Relaxed structures from a DFT study of O at the coincidence interface of Rh(111) with β-Si3N4(0001)

They can include metastable forms and reference structures, such as a clean host or a free molecule. Learned potentials proposed many of the starting structures, and made any amorphous part.

A periodic cell (N96ORh124Si72), relaxed in r2SCAN with the first 67 atoms held:
293
Lattice="13.4368 0 0 -6.7184 11.6366 0 0 0 22.7301" pbc="T T T"
Rh 10.272 2.327 1.402
Rh 6.217 4.758 1.366
Rh -0.51 6.887 1.366
Rh 3.595 9.337 1.402
Rh -5.709 11.634 1.366
Rh -0.433 11.614 1.402
Rh -0.466 2.345 1.535
Rh 4.921 2.306 1.535
Rh 8.904 4.659 1.485
Rh 2.261 6.991 1.535
Rh -1.768 9.264 1.485
Rh 6.298 9.356 1.485
Rh 11.728 0.051 1.618
Rh 7.529 2.377 1.618
Rh 0.896 9.215 1.618
Rh 3.647 0.031 1.661
Rh 8.957 0.002 1.681
Rh 2.267 2.318 1.717
Rh -1.8 4.586 1.661
Rh 0.871 4.637 1.717
Rh 3.578 4.687 1.717
Rh -3.114 6.835 1.651
Rh 4.869 7.025 1.661
Rh 7.474 7.039 1.651
Rh -4.362 9.404 1.651
N 11.208 1.064 20.898
N 2.041 1.397 20.892
N 6.912 1.42 20.898
N 4.489 4.951 20.892
N 0.186 5.294 20.892
N 8.804 5.269 20.897
N -2.246 8.872 20.897
N 6.876 9.138 20.897
N 2.033 9.158 20.898
Si 5.164 1.6 20.961
Si -1.199 2.488 20.961
Si 9.484 3.67 20.998
Si -1.53 5.523 21.014
Si 5.545 6.323 21.014
Si 2.751 7.554 20.961
Si 5.152 9.348 20.998
Si -1.201 10.26 20.998
Si -4.018 11.432 21.014
N -2.229 3.908 21.07
N 4.496 7.736 21.07
N -2.269 11.634 21.07
N 2.239 3.881 22.198
N 8.957 0.002 22.286
Si 10.708 0.246 22.33
Si 7.87 1.396 22.33
Si 1.521 2.25 22.301
N -0.155 2.424 22.279
N 4.697 2.535 22.279
Si 4.01 4.075 22.301
Si 1.185 5.318 22.301
N 2.175 6.682 22.279
N -4.48 7.76 22.282
Si 1.574 10 22.33
N 9.006 2.753 22.417
Si 8.342 6.039 22.371
N 6.59 6.101 22.415
N -1.86 6.539 22.415
Si -2.683 8.087 22.371
Si 7.775 9.152 22.371
N 4.597 10.22 22.417
N -0.169 10.305 22.417
N -4.733 10.638 22.415
Rh 6.3 1.524 3.692
Rh 11.634 1.543 3.69
Rh 8.944 6.172 3.743
Rh -3.089 8.513 3.745
Rh 2.264 8.55 3.69
Rh 7.621 8.561 3.748
Rh 0.897 1.522 3.766
Rh 3.641 1.544 3.823
Rh 8.974 1.556 3.798
Rh -0.447 3.826 3.835
Rh 10.32 3.849 3.804
Rh 4.965 3.873 3.758
Rh 7.616 3.872 3.824
Rh -1.762 6.179 3.788
Rh 0.902 6.212 3.764
Rh 3.574 6.236 3.834
Rh 6.266 6.194 3.796
Rh -0.435 8.507 3.799
Rh 4.923 8.54 3.801
Rh 0.902 10.846 3.796
Rh 3.61 10.848 3.8
Rh -4.463 10.869 3.789
Rh -1.756 10.858 3.792
Rh 6.297 10.859 3.809
Rh 2.259 3.867 3.884
Rh -4.457 7.739 5.872
Rh -0.431 0.764 5.985
Rh 2.252 0.774 5.951
Rh 4.983 0.772 5.976
Rh 7.653 0.777 5.956
Rh 10.34 0.753 5.953
Rh -1.758 3.062 5.994
Rh 0.91 3.091 6.033
Rh 3.618 3.058 6.02
Rh 6.312 3.08 5.986
Rh 9.004 3.1 5.997
Rh -3.11 5.418 5.963
Rh -0.401 5.424 5.956
Rh 2.273 5.425 6.028
Rh 4.945 5.396 5.958
Rh 7.637 5.418 5.959
Rh -1.761 7.737 5.958
Rh 0.925 7.752 5.967
Rh 3.586 7.759 5.995
Rh 6.296 7.75 5.965
Rh -5.796 10.078 5.965
Rh -3.106 10.062 5.95
Rh -0.435 10.07 5.975
Rh 2.249 10.068 5.957
Rh 4.956 10.063 5.997
Rh 3.585 0.009 8.085
Rh -1.699 4.646 8.106
Rh 6.314 4.627 8.144
Rh 4.945 6.923 8.103
Rh -3.144 6.992 8.124
Rh -0.393 6.973 8.13
Rh 7.685 6.988 8.123
Rh -4.443 9.239 8.111
Rh -5.806 11.623 8.144
Rh 2.29 11.622 8.133
Rh 6.32 0.027 8.152
Rh 2.299 2.263 8.218
Rh 5.004 2.323 8.217
Rh 10.394 2.297 8.155
Rh 7.716 2.359 8.208
Rh 0.97 4.622 8.228
Rh 3.624 4.611 8.163
Rh 9.039 4.66 8.175
Rh -1.79 9.319 8.177
Rh 0.879 9.294 8.162
Rh 3.58 9.27 8.159
Rh 6.299 9.252 8.181
Rh 4.987 11.568 8.206
Rh -0.381 2.306 8.282
Rh 2.259 6.938 8.278
Rh 6.378 6.199 10.19
Rh -1.797 6.265 10.171
Rh -4.476 10.77 10.155
Rh 6.539 1.545 10.341
Rh 9.119 1.524 10.348
Rh 2.378 3.646 10.341
Rh 10.533 3.839 10.298
Rh 4.825 8.361 10.292
Rh 0.921 10.864 10.294
Rh -1.811 11.05 10.251
Rh 11.713 1.394 10.379
Rh 5.108 3.948 10.434
Rh 7.754 3.885 10.437
Rh -0.476 8.566 10.409
Rh 2.143 8.58 10.35
Rh 3.629 10.78 10.35
Rh 1.031 1.417 10.482
Rh 3.464 6.037 10.55
Rh 0.825 6.202 10.491
Rh 9.021 6.212 10.456
Rh -3.123 8.55 10.463
Rh 7.627 8.486 10.484
Rh 6.32 10.75 10.472
Rh -0.209 3.782 10.567
O 4.036 2.465 11.271
Si 9.285 3.726 12.328
N 4.477 5.023 12.272
N 0.119 5.267 12.262
N 8.626 5.316 12.284
Si -1.604 5.586 12.314
Si 5.577 6.372 12.312
N -2.235 8.793 12.306
N 6.933 9.335 12.264
Si 5.205 9.524 12.316
Si -1.242 10.19 12.318
Si -4.114 11.435 12.297
N -2.336 11.627 12.284
N 1.793 1.293 12.362
N 11.171 1.253 12.384
N 6.64 1.533 12.373
Si 4.932 1.663 12.395
Si -1.245 2.621 12.398
N 11.044 3.985 12.389
Si 2.805 7.504 12.364
N 4.574 7.853 12.381
N 2.105 9.063 12.379
N 8.88 0.04 13.569
Si 7.788 1.437 13.649
N 2.188 3.879 13.591
Si 1.516 10.035 13.647
Si 10.633 0.279 13.671
Si 1.462 2.279 13.701
N 8.828 2.86 13.745
Si 3.914 4.112 13.685
Si 1.158 5.272 13.674
Si 8.2 6.196 13.71
N 8.917 7.785 13.659
Si -2.78 7.966 13.714
Si 7.913 9.216 13.699
N -0.238 10.22 13.724
N 4.562 2.504 13.847
N -0.254 2.571 13.808
N -2.059 6.388 13.777
N 6.484 6.372 13.783
N 2.226 6.662 13.764
N 4.68 10.328 13.75
N -4.478 10.582 13.774
N 0.187 5.333 15.148
N 4.436 7.797 15.147
N 1.967 9.198 15.142
N 4.451 0.023 15.16
N 11.14 1.071 15.17
N 1.95 1.425 15.165
N 6.891 1.446 15.168
Si 5.149 1.636 15.214
Si -1.261 2.488 15.209
Si 9.386 3.711 15.174
N 11.137 3.905 15.166
N 4.444 4.941 15.156
N 8.687 5.322 15.158
Si -1.565 5.506 15.192
Si 5.471 6.369 15.193
Si 2.685 7.593 15.173
N -2.258 8.808 15.169
N 6.91 9.221 15.15
Si 5.158 9.41 15.168
Si -1.232 10.236 15.173
Si -4.016 11.471 15.187
N 8.926 0.014 16.582
Si 10.67 0.209 16.601
Si 7.887 1.432 16.59
Si 1.494 2.282 16.602
N -0.259 2.462 16.63
N 8.906 2.868 16.622
N 2.208 3.894 16.582
Si 3.958 4.089 16.599
Si 1.17 5.316 16.589
Si 8.219 6.169 16.605
N 6.465 6.345 16.631
N -2.031 6.362 16.638
N 2.195 6.748 16.613
N 8.931 7.776 16.6
Si -2.756 7.967 16.61
Si 7.892 9.196 16.597
Si 1.499 10.044 16.587
N -0.251 10.217 16.617
N 4.689 10.245 16.625
N -4.514 10.621 16.63
N 4.684 2.487 16.651
N 11.187 1.038 18.049
N 1.978 1.417 18.042
N 6.924 1.446 18.047
N 4.476 4.923 18.045
N 0.2 5.334 18.041
N 8.702 5.302 18.044
N 1.98 9.184 18.033
N 6.919 9.208 18.047
N 4.458 0.01 18.091
Si 5.171 1.62 18.074
Si -1.226 2.472 18.072
Si 9.428 3.7 18.07
N 11.174 3.894 18.091
Si -1.553 5.505 18.086
Si 5.503 6.352 18.087
Si 2.712 7.581 18.055
N 4.461 7.771 18.084
N -2.241 8.801 18.053
Si 5.168 9.379 18.07
Si -1.219 10.232 18.074
Si -4.01 11.452 18.082
N 8.948 0.004 19.508
Si 10.696 0.187 19.483
Si 7.917 1.429 19.476
Si 1.514 2.273 19.479
N -0.236 2.458 19.495
N 4.699 2.466 19.505
N 8.951 2.85 19.522
N 2.229 3.885 19.492
Si 3.982 4.072 19.478
Si 1.192 5.312 19.471
Si 8.249 6.15 19.493
N 6.499 6.325 19.531
N -2.017 6.364 19.537
N 2.225 6.736 19.49
N 8.948 7.764 19.513
Si -2.742 7.965 19.494
Si 7.9 9.178 19.487
Si 1.514 10.035 19.478
N -0.233 10.224 19.521
N 4.69 10.217 19.527
N -4.512 10.605 19.531

A periodic cell (N96ORh124Si72), relaxed in r2SCAN with the first 67 atoms held:
293
Lattice="13.4368 0 0 -6.7184 11.6366 0 0 0 22.7301" pbc="T T T"
Rh 10.272 2.327 1.402
Rh 6.217 4.758 1.366
Rh -0.51 6.887 1.366
Rh 3.595 9.337 1.402
Rh -5.709 11.634 1.366
Rh -0.433 11.614 1.402
Rh -0.466 2.345 1.535
Rh 4.921 2.306 1.535
Rh 8.904 4.659 1.485
Rh 2.261 6.991 1.535
Rh -1.768 9.264 1.485
Rh 6.298 9.356 1.485
Rh 11.728 0.051 1.618
Rh 7.529 2.377 1.618
Rh 0.896 9.215 1.618
Rh 3.647 0.031 1.661
Rh 8.957 0.002 1.681
Rh 2.267 2.318 1.717
Rh -1.8 4.586 1.661
Rh 0.871 4.637 1.717
Rh 3.578 4.687 1.717
Rh -3.114 6.835 1.651
Rh 4.869 7.025 1.661
Rh 7.474 7.039 1.651
Rh -4.362 9.404 1.651
N 11.208 1.064 20.898
N 2.041 1.397 20.892
N 6.912 1.42 20.898
N 4.489 4.951 20.892
N 0.186 5.294 20.892
N 8.804 5.269 20.897
N -2.246 8.872 20.897
N 6.876 9.138 20.897
N 2.033 9.158 20.898
Si 5.164 1.6 20.961
Si -1.199 2.488 20.961
Si 9.484 3.67 20.998
Si -1.53 5.523 21.014
Si 5.545 6.323 21.014
Si 2.751 7.554 20.961
Si 5.152 9.348 20.998
Si -1.201 10.26 20.998
Si -4.018 11.432 21.014
N -2.229 3.908 21.07
N 4.496 7.736 21.07
N -2.269 11.634 21.07
N 2.239 3.881 22.198
N 8.957 0.002 22.286
Si 10.708 0.246 22.33
Si 7.87 1.396 22.33
Si 1.521 2.25 22.301
N -0.155 2.424 22.279
N 4.697 2.535 22.279
Si 4.01 4.075 22.301
Si 1.185 5.318 22.301
N 2.175 6.682 22.279
N -4.48 7.76 22.282
Si 1.574 10 22.33
N 9.006 2.753 22.417
Si 8.342 6.039 22.371
N 6.59 6.101 22.415
N -1.86 6.539 22.415
Si -2.683 8.087 22.371
Si 7.775 9.152 22.371
N 4.597 10.22 22.417
N -0.169 10.305 22.417
N -4.733 10.638 22.415
Rh 6.291 1.539 3.692
Rh 11.63 1.564 3.678
Rh -3.094 8.525 3.747
Rh 2.26 8.564 3.685
Rh 7.617 8.576 3.749
Rh 0.885 1.541 3.752
Rh 3.639 1.561 3.82
Rh 8.964 1.577 3.788
Rh -0.461 3.856 3.832
Rh 4.958 3.886 3.762
Rh 7.612 3.894 3.808
Rh 10.305 3.869 3.802
Rh -1.774 6.201 3.789
Rh 0.891 6.232 3.756
Rh 6.261 6.207 3.795
Rh 8.934 6.193 3.751
Rh 3.567 6.251 3.825
Rh -0.443 8.527 3.808
Rh 4.922 8.553 3.794
Rh -4.458 10.881 3.799
Rh -1.761 10.874 3.795
Rh 0.893 10.863 3.79
Rh 3.602 10.863 3.798
Rh 6.298 10.874 3.798
Rh 2.249 3.883 3.873
Rh 2.231 0.806 5.94
Rh 7.639 0.803 5.946
Rh 10.339 0.791 5.924
Rh -4.466 7.769 5.884
Rh 2.253 10.102 5.932
Rh -0.444 0.796 5.964
Rh 4.962 0.797 5.977
Rh -1.779 3.096 5.989
Rh 0.889 3.122 6.014
Rh 3.604 3.093 6.015
Rh 6.288 3.099 5.986
Rh 8.978 3.128 5.994
Rh -3.129 5.448 5.965
Rh 4.933 5.418 5.953
Rh 7.616 5.437 5.967
Rh -0.417 5.457 5.954
Rh 2.263 5.459 6.011
Rh -1.769 7.765 5.97
Rh 0.919 7.782 5.968
Rh 3.581 7.784 5.984
Rh 6.288 7.772 5.963
Rh -5.804 10.103 5.969
Rh -3.124 10.096 5.953
Rh -0.445 10.095 5.986
Rh 4.953 10.088 5.978
Rh 0.89 0.023 8.12
Rh 3.572 0.048 8.095
Rh 6.295 0.05 8.137
Rh 9.002 0.033 8.087
Rh 10.362 2.334 8.146
Rh 6.287 4.643 8.139
Rh -1.737 4.693 8.097
Rh -3.149 7.029 8.147
Rh 4.934 6.952 8.097
Rh 7.668 7.019 8.132
Rh -4.458 9.274 8.133
Rh 0.89 9.344 8.136
Rh 3.573 9.307 8.145
Rh 2.242 2.337 8.162
Rh 7.668 2.387 8.202
Rh 0.908 4.688 8.168
Rh 3.6 4.658 8.161
Rh 9.007 4.691 8.178
Rh -0.406 7.051 8.157
Rh -1.788 9.338 8.181
Rh 6.285 9.284 8.17
Rh 4.974 11.611 8.161
Rh -0.409 2.342 8.269
Rh 4.941 2.353 8.273
Rh 2.237 6.985 8.268
Rh 6.347 6.212 10.187
Rh -1.79 6.296 10.177
Rh -4.516 10.81 10.172
Rh -1.925 10.998 10.228
Rh 1.071 10.977 10.237
Rh 9.041 1.6 10.325
Rh 2.246 3.891 10.306
Rh 10.493 3.878 10.291
Rh 4.83 8.417 10.299
Rh 2.148 8.62 10.322
Rh 3.617 10.838 10.294
Rh 11.676 1.427 10.36
Rh 6.422 1.636 10.371
Rh 6.283 10.803 10.43
Rh 0.952 1.471 10.5
Rh 3.57 1.722 10.499
Rh -0.287 3.827 10.524
Rh 7.7 3.94 10.479
Rh 4.993 3.953 10.502
Rh 3.476 6.106 10.515
Rh 0.819 6.209 10.474
Rh 9.008 6.224 10.467
Rh -3.112 8.542 10.456
Rh 7.587 8.513 10.47
O -0.367 9.952 11.111
N 2.074 1.35 12.28
Si 9.307 3.67 12.327
N 4.474 4.982 12.269
N 0.131 5.286 12.27
N 8.604 5.252 12.273
Si -1.595 5.579 12.322
Si 5.572 6.34 12.31
N 6.956 9.268 12.296
Si 5.25 9.483 12.328
Si -4.04 11.347 12.322
N 11.199 1.218 12.384
N 6.748 1.362 12.394
Si 5.062 1.527 12.368
Si -1.213 2.584 12.373
N 11.067 3.96 12.383
Si 2.796 7.49 12.364
N 4.573 7.824 12.382
N -2.325 8.732 12.36
N 2.071 9.022 12.371
N -2.255 11.466 12.35
Si -1.235 10.012 12.481
N 2.217 3.867 13.58
N 2.209 11.613 13.608
Si 10.67 0.235 13.67
Si 7.855 1.371 13.676
Si 1.542 2.263 13.674
Si 3.945 4.073 13.672
Si 1.174 5.261 13.675
Si 8.192 6.136 13.712
N 8.895 7.723 13.703
Si 7.914 9.164 13.726
Si 1.542 9.981 13.678
N -0.192 2.495 13.769
N 4.607 2.453 13.768
N 8.865 2.812 13.754
N -2.066 6.347 13.799
N 6.479 6.318 13.779
N 2.246 6.639 13.772
Si -2.812 7.916 13.751
N -0.209 10.109 13.832
N 4.708 10.286 13.75
N -4.511 10.567 13.793
N 4.464 4.894 15.147
N 11.176 1.033 15.164
N 1.99 1.408 15.151
N 6.916 1.409 15.171
Si 5.173 1.599 15.187
Si -1.218 2.442 15.185
Si 9.418 3.67 15.178
N 11.174 3.858 15.157
N 0.204 5.302 15.151
N 8.696 5.273 15.162
Si -1.55 5.469 15.2
Si 5.482 6.329 15.193
Si 2.708 7.557 15.186
N 4.455 7.758 15.155
N -2.276 8.776 15.202
N 2.009 9.162 15.171
N 6.916 9.184 15.174
Si 5.169 9.373 15.178
Si -1.22 10.183 15.235
Si -4.002 11.441 15.2
N -2.25 11.621 15.167
Si 10.687 0.185 16.598
Si 7.902 1.407 16.599
Si 1.515 2.26 16.593
N -0.236 2.432 16.62
N 4.698 2.457 16.624
N 8.929 2.837 16.628
N 2.223 3.87 16.579
Si 3.972 4.059 16.595
Si 1.184 5.29 16.594
Si 8.227 6.134 16.605
N -2.024 6.329 16.645
N 6.474 6.311 16.629
N 2.212 6.718 16.624
N 8.934 7.744 16.622
Si -2.756 7.933 16.633
Si 7.899 9.167 16.613
Si 1.521 10.017 16.602
N 4.697 10.219 16.628
N -4.51 10.6 16.641
N 2.223 11.627 16.591
N -0.233 10.184 16.659
N 11.201 1.02 18.044
N 1.991 1.404 18.04
N 6.931 1.434 18.049
N 4.486 4.902 18.038
N 0.209 5.315 18.043
N 8.709 5.279 18.049
N 1.996 9.166 18.049
Si 5.178 1.602 18.065
Si -1.212 2.453 18.062
Si 9.44 3.679 18.073
N 11.187 3.873 18.09
Si -1.543 5.484 18.092
Si 5.511 6.332 18.085
Si 2.722 7.562 18.062
N 4.471 7.752 18.087
N -2.238 8.782 18.066
N 6.924 9.191 18.057
Si 5.173 9.362 18.076
Si -1.213 10.211 18.096
Si -4.003 11.436 18.088
N -2.253 11.628 18.095
Si 10.701 0.182 19.482
Si 7.92 1.422 19.48
Si 1.519 2.266 19.475
N -0.231 2.448 19.492
N 4.703 2.457 19.496
N 8.957 2.841 19.527
N 2.234 3.877 19.491
Si 3.987 4.064 19.477
Si 1.197 5.302 19.476
Si 8.251 6.14 19.491
N 6.502 6.314 19.53
N -2.015 6.353 19.537
N 2.23 6.725 19.497
N 8.95 7.754 19.52
Si -2.741 7.953 19.503
Si 7.904 9.168 19.494
Si 1.521 10.029 19.481
N -0.227 10.217 19.533
N 4.692 10.21 19.526
N -4.509 10.597 19.537
N 2.234 11.635 19.509

A periodic cell (N96ORh124Si72), relaxed in r2SCAN with the first 67 atoms held:
293
Lattice="13.4368 0 0 -6.7184 11.6366 0 0 0 22.7301" pbc="T T T"
Rh 10.272 2.327 1.402
Rh 6.217 4.758 1.366
Rh -0.51 6.887 1.366
Rh 3.595 9.337 1.402
Rh -5.709 11.634 1.366
Rh -0.433 11.614 1.402
Rh -0.466 2.345 1.535
Rh 4.921 2.306 1.535
Rh 8.904 4.659 1.485
Rh 2.261 6.991 1.535
Rh -1.768 9.264 1.485
Rh 6.298 9.356 1.485
Rh 11.728 0.051 1.618
Rh 7.529 2.377 1.618
Rh 0.896 9.215 1.618
Rh 3.647 0.031 1.661
Rh 8.957 0.002 1.681
Rh 2.267 2.318 1.717
Rh -1.8 4.586 1.661
Rh 0.871 4.637 1.717
Rh 3.578 4.687 1.717
Rh -3.114 6.835 1.651
Rh 4.869 7.025 1.661
Rh 7.474 7.039 1.651
Rh -4.362 9.404 1.651
N 11.208 1.064 20.898
N 2.041 1.397 20.892
N 6.912 1.42 20.898
N 4.489 4.951 20.892
N 0.186 5.294 20.892
N 8.804 5.269 20.897
N -2.246 8.872 20.897
N 6.876 9.138 20.897
N 2.033 9.158 20.898
Si 5.164 1.6 20.961
Si -1.199 2.488 20.961
Si 9.484 3.67 20.998
Si -1.53 5.523 21.014
Si 5.545 6.323 21.014
Si 2.751 7.554 20.961
Si 5.152 9.348 20.998
Si -1.201 10.26 20.998
Si -4.018 11.432 21.014
N -2.229 3.908 21.07
N 4.496 7.736 21.07
N -2.269 11.634 21.07
N 2.239 3.881 22.198
N 8.957 0.002 22.286
Si 10.708 0.246 22.33
Si 7.87 1.396 22.33
Si 1.521 2.25 22.301
N -0.155 2.424 22.279
N 4.697 2.535 22.279
Si 4.01 4.075 22.301
Si 1.185 5.318 22.301
N 2.175 6.682 22.279
N -4.48 7.76 22.282
Si 1.574 10 22.33
N 9.006 2.753 22.417
Si 8.342 6.039 22.371
N 6.59 6.101 22.415
N -1.86 6.539 22.415
Si -2.683 8.087 22.371
Si 7.775 9.152 22.371
N 4.597 10.22 22.417
N -0.169 10.305 22.417
N -4.733 10.638 22.415
Rh 6.296 1.501 3.694
Rh 11.615 1.518 3.699
Rh 8.927 6.157 3.746
Rh -3.101 8.495 3.745
Rh 2.251 8.531 3.693
Rh 7.613 8.551 3.744
Rh 0.882 1.498 3.76
Rh 3.638 1.516 3.819
Rh 8.956 1.525 3.811
Rh -0.474 3.803 3.816
Rh 4.956 3.847 3.757
Rh 10.296 3.825 3.799
Rh 7.611 3.856 3.813
Rh -1.781 6.165 3.787
Rh 0.886 6.197 3.771
Rh 3.566 6.222 3.82
Rh 6.259 6.175 3.787
Rh -0.446 8.489 3.799
Rh 4.911 8.526 3.797
Rh -1.758 10.832 3.817
Rh 0.892 10.822 3.809
Rh 3.592 10.828 3.806
Rh 6.275 10.832 3.818
Rh -4.472 10.855 3.785
Rh 2.242 3.854 3.879
Rh 2.227 0.74 5.949
Rh -0.443 5.386 5.946
Rh 4.937 5.355 5.938
Rh -1.79 7.71 5.949
Rh 6.283 7.722 5.949
Rh 8.956 7.717 5.879
Rh 4.961 0.732 5.991
Rh 7.626 0.722 5.987
Rh 10.309 0.703 5.977
Rh 12.971 0.731 5.998
Rh 0.871 3.047 5.996
Rh 3.603 3.026 6.012
Rh 6.284 3.028 5.978
Rh 11.636 3.018 5.983
Rh 8.968 3.057 5.997
Rh 2.253 5.384 5.992
Rh 7.613 5.381 5.965
Rh 10.293 5.381 5.959
Rh 0.906 7.717 5.981
Rh 3.572 7.725 5.977
Rh -3.127 10.037 5.964
Rh -0.441 10.029 6.013
Rh 2.233 10.021 5.975
Rh 4.942 10.035 5.999
Rh 7.628 10.055 5.962
Rh 2.224 2.252 8.145
Rh -1.763 4.587 8.09
Rh 0.889 4.594 8.134
Rh 3.609 4.559 8.137
Rh 6.288 4.554 8.122
Rh -3.183 6.95 8.113
Rh -0.438 6.947 8.114
Rh 4.944 6.882 8.064
Rh 7.655 6.941 8.133
Rh -4.47 9.213 8.136
Rh -5.851 11.577 8.145
Rh -3.159 11.601 8.093
Rh -0.447 2.227 8.243
Rh 10.334 2.211 8.174
Rh 7.662 2.267 8.187
Rh 8.993 4.596 8.182
Rh 2.243 6.891 8.168
Rh 3.549 9.209 8.167
Rh 6.285 9.213 8.168
Rh -1.808 9.276 8.172
Rh 2.244 11.525 8.186
Rh -0.394 11.569 8.221
Rh 4.953 2.258 8.269
Rh 0.915 9.211 8.283
Rh 4.917 11.472 8.282
Rh 6.346 6.115 10.195
Rh -1.866 6.19 10.158
Rh 4.875 8.322 10.205
Rh -4.5 10.765 10.199
Rh 9.023 1.424 10.324
Rh 2.222 3.792 10.257
Rh 10.435 3.763 10.307
Rh 3.669 5.926 10.304
Rh -0.547 8.432 10.34
Rh -1.839 10.948 10.281
Rh 11.611 1.297 10.402
Rh 6.468 1.468 10.373
Rh -0.365 3.682 10.416
Rh 7.699 3.787 10.399
Rh 0.681 6.008 10.402
Rh 8.967 6.151 10.442
Rh 0.932 1.419 10.515
Rh 3.545 1.636 10.463
Rh 7.628 8.44 10.487
Rh -3.145 8.512 10.494
Rh 3.528 10.575 10.542
Rh 6.301 10.695 10.48
Rh 5.05 3.801 10.577
Rh 0.893 10.566 10.606
O 2.212 7.167 10.97
N 2.117 9.512 12.209
N 2.067 1.437 12.283
Si 5.081 1.662 12.349
Si 9.29 3.807 12.338
N 4.502 5.025 12.262
N 0.117 5.371 12.309
N 8.678 5.398 12.322
Si -1.594 5.603 12.327
Si 5.519 6.442 12.302
Si 2.667 7.882 12.336
N 4.454 7.921 12.292
N -2.125 8.782 12.3
N 6.893 9.339 12.26
Si 5.157 9.574 12.299
Si -1.093 10.173 12.33
Si -4.015 11.444 12.308
N 11.246 1.258 12.412
N 6.768 1.463 12.41
Si -1.199 2.632 12.376
N 11.072 3.993 12.377
N -2.23 11.575 12.364
N 2.224 4.003 13.588
N 8.957 0.165 13.697
Si 10.698 0.328 13.712
Si 7.863 1.514 13.701
Si 1.554 2.38 13.677
Si 3.955 4.161 13.671
Si 1.183 5.422 13.657
Si 8.209 6.273 13.713
N 2.168 6.904 13.697
N -4.501 7.861 13.653
Si -2.752 8.004 13.708
Si 7.903 9.27 13.685
Si 1.576 10.204 13.705
N 4.598 2.536 13.772
N -0.179 2.583 13.776
N 8.858 2.944 13.758
N -2.071 6.411 13.784
N 6.475 6.46 13.758
N -0.171 10.235 13.786
N 4.696 10.359 13.771
N -4.506 10.658 13.767
N 2.004 1.497 15.144
N 4.469 4.983 15.147
N 0.221 5.406 15.141
N 4.456 7.843 15.149
N 4.473 0.059 15.154
N 11.211 1.113 15.195
N 6.912 1.51 15.18
Si 5.168 1.674 15.184
Si -1.2 2.53 15.196
Si 9.424 3.777 15.18
N -2.251 3.944 15.16
N 8.696 5.38 15.16
Si -1.535 5.552 15.19
Si 5.488 6.421 15.189
Si 2.706 7.677 15.17
N -2.24 8.846 15.17
N 2.036 9.294 15.155
N 6.926 9.264 15.152
Si 5.18 9.451 15.179
Si -1.206 10.268 15.192
Si -3.999 11.522 15.184
N 8.95 0.07 16.612
Si 10.7 0.251 16.613
Si 7.908 1.484 16.601
Si 1.528 2.328 16.599
N -0.222 2.507 16.632
N 4.694 2.519 16.626
N 8.934 2.915 16.618
N 2.231 3.941 16.579
Si 3.978 4.127 16.591
Si 1.191 5.362 16.583
Si 8.232 6.208 16.613
N -2.016 6.394 16.639
N 6.478 6.381 16.63
N 2.214 6.798 16.593
N -4.491 7.815 16.605
Si -2.742 7.999 16.609
Si 7.908 9.234 16.595
Si 1.529 10.1 16.609
N -0.227 10.25 16.636
N 4.706 10.281 16.636
N -4.504 10.666 16.62
N 1.998 1.447 18.036
N 6.933 1.483 18.047
N 4.491 4.945 18.045
N 8.714 5.329 18.046
N 0.215 5.364 18.033
N 1.998 9.212 18.04
N 6.931 9.232 18.043
N 4.471 0.033 18.086
N 11.211 1.065 18.062
Si 5.179 1.646 18.059
Si -1.204 2.5 18.071
Si 9.446 3.728 18.074
N -2.244 3.919 18.09
Si -1.537 5.531 18.082
Si 5.515 6.376 18.088
Si 2.726 7.608 18.053
N 4.474 7.794 18.085
N -2.232 8.824 18.058
Si 5.18 9.403 18.072
Si -1.207 10.255 18.082
Si -3.998 11.478 18.081
N 8.954 0.019 19.513
Si 10.703 0.199 19.483
Si 7.921 1.443 19.478
Si 1.524 2.287 19.481
N -0.225 2.473 19.5
N 4.702 2.477 19.5
N 8.959 2.863 19.517
N 2.235 3.899 19.489
Si 3.988 4.083 19.474
Si 1.197 5.325 19.47
Si 8.255 6.163 19.499
N 6.505 6.336 19.534
N -2.01 6.375 19.538
N 2.231 6.749 19.482
N -4.484 7.776 19.515
Si -2.737 7.975 19.492
Si 7.905 9.19 19.486
Si 1.522 10.049 19.486
N -0.226 10.237 19.528
N 4.696 10.229 19.53
N -4.507 10.619 19.524
